Relaxed structures from a DFT study of a free-standing (010) film of 6 cation layers cut from monoclinic (P21/c) Hf0.5Zr0.5O2; Hf and Zr in alternate planes, with 1 HF taken up on each face per 27 Å² cell

They can include metastable forms, forms that only their symmetry keeps from distorting, and reference structures, such as a clean host or a free molecule. Many lattices were held, and may come from another functional. Learned potentials proposed many of the starting structures, and made any amorphous part.

A film (2 F, 2 H, 6 Hf, 24 O and 6 Zr atoms), relaxed in r2SCAN+rVV10:
40
Lattice="5.1073 0 0 0.8419 5.2008 0 0 0 29.8" pbc="T T F"
H 1.449 4.002 7.017
F 3.264 2.479 7.18
O 3.129 5.108 7.34
O 0.793 3.394 7.399
Zr 1.71 1.556 8.245
Hf 4.185 3.824 8.526
O 4.966 1.721 9.069
O 2.737 2.786 9.702
O 2.335 0.185 9.789
O 5.467 4.363 10.101
Zr 3.931 1.141 10.766
Hf 2.09 4.165 11.214
O 0.546 0.875 11.808
O 3.245 2.561 12.23
O 3.678 5.139 12.38
O 0.942 3.489 12.762
Zr 1.693 1.553 13.389
Hf 4.315 3.728 13.818
O 5.02 1.782 14.399
O 2.322 0.129 14.887
O 2.741 2.752 14.934
O 5.466 4.371 15.38
Zr 3.896 1.129 15.99
Hf 2.118 4.153 16.419
O 0.546 0.879 17.014
O 3.26 2.558 17.439
O 3.665 5.138 17.592
O 0.948 3.489 17.975
Zr 1.659 1.564 18.596
Hf 4.345 3.736 19.038
O 5.018 1.771 19.687
O 2.751 2.814 20.024
O 2.311 0.171 20.119
O 5.396 4.298 20.713
Zr 3.751 1.235 21.312
Hf 2.121 4.16 21.536
O 0.39 0.748 22.412
O 2.647 2.486 22.468
F 3.669 5.021 22.626
H 1.052 1.363 22.783

A film (2 F, 2 H, 6 Hf, 24 O and 6 Zr atoms), relaxed in r2SCAN+rVV10:
40
Lattice="5.1073 0 0 0.8419 5.2008 0 0 0 29.8" pbc="T T F"
H 1.451 3.979 6.992
F 3.267 2.454 7.156
O 3.129 5.083 7.316
O 0.794 3.37 7.372
Zr 1.711 1.533 8.22
Hf 4.187 3.8 8.501
O 4.968 1.698 9.044
O 2.739 2.763 9.677
O 2.338 0.162 9.764
O 5.47 4.34 10.076
Zr 3.934 1.119 10.742
Hf 2.093 4.144 11.189
O 0.551 0.855 11.782
O 3.249 2.541 12.206
O 3.683 5.119 12.352
O 0.947 3.471 12.74
Zr 1.699 1.533 13.365
Hf 4.316 3.708 13.792
O 5.024 1.762 14.37
O 2.329 0.109 14.857
O 2.747 2.732 14.914
O 5.469 4.353 15.355
Zr 3.908 1.108 15.965
Hf 2.115 4.14 16.395
O 0.562 0.868 16.985
O 3.267 2.542 17.419
O 3.675 5.121 17.557
O 0.961 3.472 17.959
Zr 1.687 1.549 18.583
Hf 4.316 3.694 18.988
O 5.021 1.727 19.613
O 2.317 0.126 20.077
O 2.778 2.775 20.068
O 5.413 4.283 20.623
Zr 3.898 1.125 21.274
Hf 2.1 4.238 21.512
O 0.433 0.758 22.275
O 2.578 2.466 22.551
F 3.738 4.951 22.591
H 1.832 1.879 22.808
